Relaxed structures: C2/m TaAs2(10-1) on C2/m NbAs2(10-1)

1 cell of TaAs2(10-1) on 1 of NbAs2(10-1), with [010] along [010]; the film is strained by +0.7% and −0.1% in the plane and +0.0% along its normal. The learned potential PET-MAD placed the film on the substrate, for up to three pairs of terminations. DFT then relaxed up to 6 Å on each side of the interface, with the rest of the substrate held and the rest of the film rigid, and the same atoms of each slab alone.

The interface (32 As, 8 Nb and 8 Ta atoms), relaxed in r2SCAN+rVV10:
48
Lattice="3.4045 0 0 0 8.7606 0 0 0 43.2" pbc="T T F"
As 0.001 8.428 7.591
As 0 3.318 8.072
Nb 1.698 1.438 8.738
Nb 1.701 7.22 9.26
As 0.002 5.174 9.618
As 3.402 0.16 10.452
As 1.7 2.635 11.114
As 1.7 6.361 11.765
Nb 3.402 4.376 12.255
Nb 0 1.377 12.841
As 1.702 8.159 13.373
As 1.702 3.121 14.017
As 0 5.562 14.735
As 0 0.524 15.38
Nb 1.702 7.306 15.911
Nb 1.703 4.326 16.47
As 0.001 2.341 16.994
As 0 6.068 17.648
As 1.703 8.503 18.361
As 1.703 3.472 19.003
Nb 0.001 1.49 19.535
Nb 0.002 7.272 20.102
As 1.704 5.282 20.623
As 1.704 0.261 21.275
As 0.002 2.695 21.986
As 0.002 6.419 22.632
Ta 1.705 4.439 23.161
Ta 1.705 1.47 23.72
As 0.003 8.242 24.239
As 0.003 3.216 24.893
As 1.706 5.657 25.602
As 1.705 0.626 26.252
Ta 0.003 7.401 26.775
Ta 0.003 4.43 27.335
As 1.705 2.443 27.858
As 1.705 6.187 28.508
As 0.002 8.612 29.227
As 0.001 3.591 29.864
Ta 1.705 1.611 30.396
Ta 1.704 7.397 30.987
As 0.002 5.42 31.466
As 0.002 0.386 32.138
As 1.704 2.857 32.768
As 1.701 6.618 33.636
Ta 3.403 4.556 33.948
Ta 0.001 1.613 34.491
As 1.704 8.51 35.187
As 1.702 3.387 35.656

The slab of C2/m NbAs2(10-1) alone (16 As and 8 Nb atoms), relaxed in r2SCAN+rVV10:
24
Lattice="3.4045 0 0 0 8.7606 0 0 0 26.88" pbc="T T F"
As 0.001 8.428 6.655
As 0 3.318 7.136
Nb 1.698 1.438 7.803
Nb 1.701 7.22 8.325
As 0.002 5.174 8.682
As 3.402 0.16 9.516
As 1.7 2.635 10.179
As 1.7 6.361 10.829
Nb 3.402 4.376 11.319
Nb 0 1.377 11.906
As 1.702 8.159 12.437
As 1.702 3.121 13.082
As 0 5.562 13.799
As 0 0.524 14.444
Nb 1.702 7.306 14.975
Nb 1.702 4.321 15.567
As 0 2.34 16.05
As 0 6.102 16.711
As 1.702 8.54 17.398
As 1.702 3.554 18.186
Nb 0 1.511 18.572
Nb 0 7.305 19.12
As 1.702 5.437 19.726
As 1.702 0.343 20.277

The strained slab of C2/m TaAs2(10-1) alone (16 As and 8 Ta atoms), relaxed in r2SCAN+rVV10:
24
Lattice="3.4045 0 0 0 8.7606 0 0 0 26.88" pbc="T T F"
As 0.005 2.608 6.613
As 0.005 6.25 7.116
Ta 1.707 4.392 7.799
Ta 1.707 1.453 8.334
As 0.005 8.152 8.67
As 0.005 3.174 9.514
As 1.709 5.618 10.177
As 1.709 0.614 10.835
Ta 0.007 7.396 11.313
Ta 0.007 4.421 11.909
As 1.709 2.434 12.433
As 1.709 6.179 13.083
As 0.006 8.603 13.802
As 0.005 3.583 14.439
Ta 1.709 1.602 14.97
Ta 1.708 7.388 15.562
As 0.006 5.411 16.041
As 0.006 0.377 16.713
As 1.708 2.849 17.342
As 1.705 6.61 18.211
Ta 0.002 4.547 18.523
Ta 0.005 1.604 19.066
As 1.708 8.501 19.762
As 1.706 3.379 20.231
